Relaxed point defects in Zr3NiSi3 (C2/m)

Each is one defect in a periodic cell, named by the atoms that it adds and removes. Nearby atoms may have rearranged, and its site needn't be the most stable one. Unless it was free, the lattice is the bulk crystal's, which may come from another functional.

One Zr vacancy (Ni10Si30Zr29), relaxed in r2SCAN:
69
Lattice="-9.8539 0 -0.0017 4.927 9.6333 0.0009 -5.397 0 -12.1557" pbc="T T T"
Si -9.522 0 -11.229
Zr -6.799 0 -11.193
Zr -11.728 1.922 -11.186
Si -4.638 1.923 -11.215
Zr -6.795 3.84 -11.181
Si -9.538 3.856 -11.23
Zr -11.722 5.793 -11.182
Si -4.611 5.777 -11.229
Si -9.565 7.71 -11.215
Zr -6.801 7.711 -11.185
Zr -13.843 0 -9.383
Zr -8.921 1.917 -9.391
Zr -3.991 3.833 -9.387
Zr -8.918 5.801 -9.388
Zr -3.994 7.716 -9.39
Si -11.025 0 -9.299
Si -11.026 3.852 -9.3
Si -6.099 5.781 -9.299
Si -6.126 1.834 -9.21
Si -1.199 7.799 -9.209
Zr -6.868 3.871 -7.56
Zr -1.942 5.762 -7.559
Zr -11.795 1.923 -7.546
Zr -6.868 7.71 -7.546
Ni -9.731 0 -7.32
Ni -4.829 1.924 -7.301
Ni -9.749 3.861 -7.323
Ni -4.822 5.773 -7.322
Ni 0.097 7.709 -7.3
Si -3.84 0 -6.59
Si -8.785 1.923 -6.623
Si -3.85 3.851 -6.604
Si -8.777 5.782 -6.605
Si -3.858 7.711 -6.622
Si -6.462 1.903 -5.594
Si -1.535 7.73 -5.593
Si -11.407 0 -5.537
Si -1.529 3.856 -5.543
Si -6.456 5.777 -5.544
Ni -5.505 0 -4.858
Ni -10.435 1.932 -4.834
Ni -5.509 3.84 -4.839
Ni -0.582 5.793 -4.838
Ni -5.508 7.701 -4.833
Zr -8.363 0 -4.669
Zr -3.45 1.935 -4.594
Zr -8.372 3.84 -4.612
Zr -3.445 5.793 -4.611
Zr 1.477 7.698 -4.593
Si -4.233 0 -2.868
Si -9.151 1.907 -2.877
Si -4.228 3.86 -2.863
Si 0.699 5.773 -2.862
Si -4.224 7.726 -2.876
Zr -1.426 0 -2.757
Zr -6.344 1.916 -2.782
Zr -1.42 3.855 -2.757
Zr -6.347 5.778 -2.757
Zr -1.417 7.717 -2.781
Zr -8.456 0 -0.964
Zr -3.524 1.927 -0.965
Zr 1.399 3.847 -0.964
Zr -3.528 5.787 -0.965
Zr 1.403 7.707 -0.964
Si -5.702 0 -0.929
Si -0.78 1.929 -0.922
Si -5.711 3.849 -0.923
Si -0.784 5.784 -0.923
Si -5.707 7.704 -0.923

One Ni vacancy (Ni9Si30Zr30), relaxed in r2SCAN:
69
Lattice="-9.8539 0 -0.0017 4.927 9.6333 0.0009 -5.397 0 -12.1557" pbc="T T T"
Si -9.549 0 -11.227
Zr -6.806 0 -11.192
Zr -11.734 1.925 -11.203
Si -4.617 1.923 -11.233
Si -9.545 3.854 -11.233
Zr -6.803 3.852 -11.186
Zr -11.73 5.782 -11.187
Si -4.618 5.779 -11.232
Si -9.544 7.71 -11.234
Zr -6.807 7.708 -11.202
Zr -13.831 0 -9.401
Zr -8.899 1.944 -9.406
Zr -3.971 3.852 -9.394
Zr -8.898 5.781 -9.395
Zr -3.972 7.689 -9.405
Si -11.014 0 -9.32
Si -6.09 1.924 -9.295
Si -11.022 3.848 -9.294
Si -6.095 5.785 -9.293
Si -1.163 7.71 -9.294
Zr -6.885 0 -7.537
Zr -11.757 1.89 -7.542
Zr -6.85 3.857 -7.546
Zr -1.923 5.776 -7.545
Zr -6.83 7.743 -7.541
Ni -4.797 1.924 -7.331
Ni -9.727 3.816 -7.313
Ni -4.8 5.818 -7.313
Ni 0.13 7.709 -7.33
Si -3.862 0 -6.591
Si -8.787 1.839 -6.625
Si -3.854 3.858 -6.615
Si -8.781 5.775 -6.615
Si -3.86 7.794 -6.624
Si -6.45 1.938 -5.552
Si -1.523 7.696 -5.551
Si -11.424 0 -5.524
Si -1.539 3.846 -5.544
Si -6.466 5.787 -5.545
Ni -10.417 1.905 -4.881
Ni -5.491 7.728 -4.88
Ni -5.531 0 -4.828
Ni -5.506 3.866 -4.831
Ni -0.579 5.767 -4.83
Zr -8.375 0 -4.593
Zr -3.468 1.93 -4.594
Zr -8.381 3.85 -4.615
Zr -3.454 5.783 -4.615
Zr 1.459 7.703 -4.593
Si -4.244 0 -2.862
Si -9.171 1.931 -2.869
Si -4.232 3.861 -2.86
Si 0.695 5.772 -2.859
Si -4.244 7.702 -2.868
Zr -1.433 0 -2.758
Zr -6.358 1.932 -2.765
Zr -1.428 3.85 -2.762
Zr -6.355 5.783 -2.763
Zr -1.431 7.701 -2.764
Zr -8.455 0 -0.975
Zr -3.532 1.926 -0.967
Zr 1.399 3.851 -0.964
Zr -3.528 5.782 -0.964
Zr 1.395 7.707 -0.967
Si -5.715 0 -0.933
Si -0.787 1.925 -0.924
Si -5.713 3.858 -0.927
Si -0.786 5.775 -0.926
Si -5.714 7.708 -0.925

One Si vacancy (Ni10Si29Zr30, net moment 0.9 μB), relaxed in r2SCAN:
69
Lattice="-9.8539 0 -0.0017 4.927 9.6333 0.0009 -5.397 0 -12.1557" pbc="T T T"
Zr -6.78 0 -11.168
Zr -11.716 1.927 -11.186
Si -4.607 1.922 -11.233
Si -9.541 3.82 -11.233
Zr -6.795 3.848 -11.19
Zr -11.722 5.786 -11.191
Si -4.614 5.813 -11.232
Si -9.534 7.711 -11.234
Zr -6.789 7.706 -11.185
Zr -13.829 0 -9.398
Zr -8.913 1.899 -9.385
Zr -3.979 3.854 -9.4
Zr -8.906 5.779 -9.401
Zr -3.986 7.735 -9.384
Si -10.962 0 -9.345
Si -6.098 1.928 -9.298
Si -11.021 3.85 -9.294
Si -6.094 5.783 -9.294
Si -1.171 7.706 -9.297
Zr -6.883 0 -7.576
Zr -11.794 1.91 -7.558
Zr -6.873 3.855 -7.558
Zr -1.946 5.778 -7.557
Zr -6.868 7.723 -7.557
Ni -9.757 0 -7.27
Ni -4.82 1.921 -7.319
Ni -9.746 3.858 -7.326
Ni -4.819 5.775 -7.325
Ni 0.107 7.712 -7.318
Si -3.846 0 -6.611
Si -8.785 1.938 -6.613
Si -3.861 3.849 -6.611
Si -8.788 5.784 -6.612
Si -3.858 7.695 -6.612
Si -6.467 1.933 -5.553
Si -1.54 7.7 -5.552
Si -11.418 0 -5.531
Si -1.541 3.849 -5.548
Si -6.467 5.784 -5.549
Ni -5.503 0 -4.866
Ni -10.434 1.922 -4.841
Ni -5.504 3.858 -4.835
Ni -0.577 5.775 -4.834
Ni -5.507 7.711 -4.84
Zr -8.38 0 -4.605
Zr -3.464 1.924 -4.593
Zr -8.381 3.852 -4.602
Zr -3.454 5.782 -4.601
Zr 1.463 7.709 -4.592
Si -9.157 1.92 -2.86
Si -4.235 3.855 -2.857
Si 0.692 5.778 -2.857
Si -4.23 7.713 -2.86
Si -4.238 0 -2.845
Zr -1.432 0 -2.752
Zr -6.351 1.903 -2.761
Zr -1.426 3.841 -2.758
Zr -6.353 5.792 -2.758
Zr -1.424 7.73 -2.76
Zr -8.427 0 -0.974
Zr -3.53 1.934 -0.991
Zr 1.396 3.855 -0.962
Zr -3.531 5.778 -0.963
Zr 1.397 7.699 -0.99
Si -5.602 0 -0.858
Si -0.785 1.914 -0.917
Si -5.713 3.853 -0.928
Si -0.786 5.78 -0.927
Si -5.712 7.719 -0.918
